Relaxed point defects in Ba2SePt (P63/mmc)

Each is one defect in a periodic cell, named by the atoms that it adds and removes. Nearby atoms may have rearranged, and its site needn't be the most stable one. Unless it was free, the lattice is the bulk crystal's, which may come from another functional.

One Se vacancy (Ba56Pt28Se27, net moment 0.8 μB), relaxed in r2SCAN+rVV10:
111
Lattice="9.2007 7.968 0 -6.9005 -19.9201 0 -2.3002 3.984 -29.6212" pbc="T T T"
Ba 4.601 7.968 -29.616
Se -2.284 -9.271 -27.71
Se -4.577 -5.316 -27.701
Se -2.285 -1.355 -27.709
Se 2.284 -1.349 -27.699
Se -0.01 2.678 -27.699
Se 2.271 6.641 -27.711
Ba -4.599 -10.621 -25.751
Ba 4.603 5.312 -25.751
Ba -2.386 -6.691 -25.684
Ba -0.001 -2.544 -25.676
Ba -2.296 1.33 -25.749
Ba 2.303 1.33 -25.729
Ba 0.096 5.265 -25.682
Pt -6.921 -11.961 -23.924
Pt 0.002 -7.946 -23.927
Pt -2.283 -3.997 -23.923
Pt 4.599 7.967 -23.902
Pt -4.582 -7.965 -23.835
Pt -0.006 -0.011 -23.823
Pt 2.292 3.996 -23.834
Ba -4.599 -13.239 -22.206
Ba -2.26 -9.311 -22.207
Ba -4.573 -5.298 -22.199
Ba 0.003 -5.311 -22.222
Ba 2.306 -1.353 -22.198
Ba -2.334 -1.348 -22.205
Ba -0.021 2.678 -22.196
Pt -4.587 -7.975 -20.616
Pt -0.002 -7.96 -20.554
Pt -2.294 -3.989 -20.56
Pt 2.293 -3.989 -20.56
Pt -0.013 -0.006 -20.625
Pt 2.303 3.998 -20.614
Pt 4.598 7.968 -20.548
Ba -6.895 -14.604 -18.668
Ba -4.597 -10.615 -18.668
Ba -2.3 -6.642 -18.668
Ba -0.001 -2.651 -18.671
Ba 2.302 1.33 -18.697
Ba 4.596 5.311 -18.667
Ba 6.909 9.293 -18.669
Se -4.601 -13.277 -16.738
Se -2.298 -9.298 -16.739
Se -0.001 -5.311 -16.739
Se -2.302 -1.33 -16.739
Se 2.299 -1.321 -16.748
Se 0.006 2.653 -16.747
Se 4.594 2.652 -16.746
Ba -2.3 -11.952 -14.81
Ba -4.601 -7.968 -14.813
Ba 0.003 -7.968 -14.813
Ba -2.302 -3.986 -14.812
Ba 2.299 -3.98 -14.813
Ba 0.001 0.001 -14.813
Ba 2.3 3.983 -14.813
Se -4.601 -10.623 -12.88
Se 0.001 -10.623 -12.882
Se -2.299 -6.641 -12.882
Se 2.301 -6.638 -12.883
Se -0.001 -2.655 -12.882
Se 2.301 1.327 -12.882
Se 4.6 5.311 -12.881
Ba -6.902 -17.265 -10.955
Ba -4.603 -13.281 -10.951
Ba -2.302 -9.297 -10.951
Ba -0.001 -5.313 -10.954
Ba 2.298 -1.329 -10.951
Ba 4.599 2.653 -10.952
Ba 6.897 6.639 -10.953
Pt -4.6 -15.937 -9.05
Pt 0.001 -7.968 -9.053
Pt -2.299 -3.984 -9.05
Pt -0.001 0.001 -9.051
Pt -2.299 -11.954 -9.042
Pt 2.298 -3.984 -9.041
Pt 4.602 0.001 -9.039
Ba -4.603 -10.627 -7.417
Ba 0 -10.623 -7.416
Ba -2.297 -6.64 -7.415
Ba 2.297 -6.647 -7.416
Ba -0.008 -2.654 -7.415
Ba 2.293 1.327 -7.416
Ba 4.597 5.305 -7.415
Pt -4.601 -15.938 -5.752
Pt -2.298 -11.955 -5.76
Pt 0.002 -7.968 -5.75
Pt 2.297 -3.985 -5.761
Pt -0.002 0.001 -5.751
Pt 4.602 0.002 -5.762
Pt 6.901 3.984 -5.749
Ba -4.61 -13.277 -3.885
Ba -2.304 -9.306 -3.885
Ba 2.298 -9.298 -3.878
Ba 0.003 -5.313 -3.886
Ba 2.306 -1.327 -3.885
Ba 4.595 2.648 -3.886
Ba 6.894 6.642 -3.886
Se -2.3 -14.611 -1.923
Se 0.017 -10.617 -1.892
Se 2.299 -6.659 -1.893
Se -2.298 -6.639 -1.923
Se -0.001 -2.656 -1.923
Se 4.6 -2.657 -1.928
Se 2.285 1.338 -1.893
Ba -4.537 -15.897 -0.055
Ba -0.066 -7.933 -0.056
Ba 0.001 -0.076 -0.057
Ba -2.306 -11.947 -0.004
Ba 2.309 -3.984 -0.005
Ba 4.596 -0.008 -0.005
